Relaxed crystal structures

NiIr (R-3m), relaxed in r2SCAN:
{"group": "R-3m", "cell": {"a": 2.651, "c": 12.544}, "sites": [["Ni", "3a", 0, 0, 0], ["Ir", "3b", 0, 0, 0.5]]}

Ni5P4 (P3m1), relaxed in r2SCAN:
{"group": "P3m1", "cell": {"a": 6.896, "c": 5.615}, "sites": [["Ni", "1a", 0, 0, 0.064], ["Ni", "3d", 0.5305, 0.4695, -0.0731], ["Ni", "3d", 0.1811, 0.8189, 0.3705], ["Ni", "3d", 0.8675, 0.1325, 0.6997], ["P", "3d", 0.1772, 0.8228, 0.9742], ["P", "3d", 0.5202, 0.4798, 0.521], ["P", "1a", 0, 0, 0.4324], ["P", "1c", "2/3", "1/3", 0.2648]]}

NiP (Cmc21), relaxed in r2SCAN:
{"group": "Cmc2_1", "cell": {"a": 10.098, "b": 5.891, "c": 4.941}, "sites": [["Ni", "4a", 0, 0.9473, 0.015], ["Ni", "8b", 0.3537, 0.0564, 0.9846], ["P", "4a", 0, 0.3114, 0.1725], ["P", "8b", 0.3398, 0.3123, 0.3216]]}

Ni3PdP2 (P-62m), relaxed in r2SCAN:
{"group": "P-62m", "cell": {"a": 5.881, "c": 7.017}, "sites": [["Ni", "6i", 0.2568, 0, 0.2387], ["Ni", "3f", 0.5989, 0, 0], ["Pd", "3g", 0.5955, 0, 0.5], ["P", "4h", "1/3", "2/3", 0.2261], ["P", "1a", 0, 0, 0], ["P", "1b", 0, 0, 0.5]]}

Ni5P4 (R3m), relaxed in r2SCAN:
{"group": "R3m", "cell": {"a": 6.795, "c": 16.115}, "sites": [["Ni", "3a", 0, 0, 0], ["Ni", "9b", 0.7934, 0.2066, 0.0085], ["Ni", "9b", 0.4559, 0.5441, 0.1034], ["Ni", "9b", 0.1324, 0.8676, 0.2323], ["P", "3a", 0, 0, 0.8717], ["P", "3a", 0, 0, 0.5586], ["P", "9b", 0.8294, 0.1706, 0.1447], ["P", "9b", 0.1854, 0.8146, -0.0004]]}
